Relaxed crystal structures

BaAu4Zn6 (P-6m2), relaxed in r2SCAN:
{"group": "P-6m2", "cell": {"a": 7.378, "c": 4.359}, "sites": [["Ba", "1a", 0, 0, 0], ["Au", "1c", "1/3", "2/3", 0], ["Au", "3k", 0.7986, 0.2014, 0.5], ["Zn", "3j", 0.5398, 0.4602, 0], ["Zn", "3k", 0.2099, 0.7901, 0.5]]}

BaIr2Zn2 (I4/mmm), relaxed in r2SCAN:
{"group": "I4/mmm", "cell": {"a": 4.431, "c": 10.246}, "sites": [["Ba", "2a", 0, 0, 0], ["Zn", "4d", 0, 0.5, 0.25], ["Ir", "4e", 0, 0, 0.3816]]}

BaPt2Zn2 (I4/mmm), relaxed in r2SCAN:
{"group": "I4/mmm", "cell": {"a": 4.357, "c": 11.008}, "sites": [["Ba", "2a", 0, 0, 0], ["Zn", "4d", 0, 0.5, 0.25], ["Pt", "4e", 0, 0, 0.3763]]}

BaIrZn (P63/mmc), relaxed in r2SCAN:
{"group": "P6_3/mmc", "cell": {"a": 4.321, "c": 9.278}, "sites": [["Ba", "2a", 0, 0, 0], ["Zn", "2c", "1/3", "2/3", 0.25], ["Ir", "2d", "1/3", "2/3", 0.75]]}

BaRh2Zn2 (I4/mmm), relaxed in r2SCAN:
{"group": "I4/mmm", "cell": {"a": 4.351, "c": 10.506}, "sites": [["Ba", "2a", 0, 0, 0], ["Zn", "4d", 0, 0.5, 0.25], ["Rh", "4e", 0, 0, 0.3793]]}

Ba3Ir4Zn4 (I-43m), relaxed in r2SCAN:
{"group": "I-43m", "cell": {"a": 7.901}, "sites": [["Ba", "6b", 0, 0.5, 0.5], ["Zn", "8c", 0.1959, 0.1959, 0.1959], ["Ir", "8c", 0.3793, 0.3793, 0.3793]]}

Ba3Pt4Zn4 (I-43m), relaxed in r2SCAN:
{"group": "I-43m", "cell": {"a": 7.956}, "sites": [["Ba", "6b", 0, 0.5, 0.5], ["Zn", "8c", 0.1214, 0.1214, 0.1214], ["Pt", "8c", 0.3047, 0.3047, 0.3047]]}

Ba3Rh4Zn4 (I-43m), relaxed in r2SCAN:
{"group": "I-43m", "cell": {"a": 7.881}, "sites": [["Ba", "6b", 0, 0.5, 0.5], ["Rh", "8c", 0.1231, 0.1231, 0.1231], ["Zn", "8c", 0.3077, 0.3077, 0.3077]]}

BaZnSi (I41md), relaxed in r2SCAN:
{"group": "I4_1md", "cell": {"a": 4.572, "c": 15.243}, "sites": [["Ba", "4a", 0, 0, 0], ["Zn", "4a", 0, 0, 0.5852], ["Si", "4a", 0, 0, 0.4179]]}
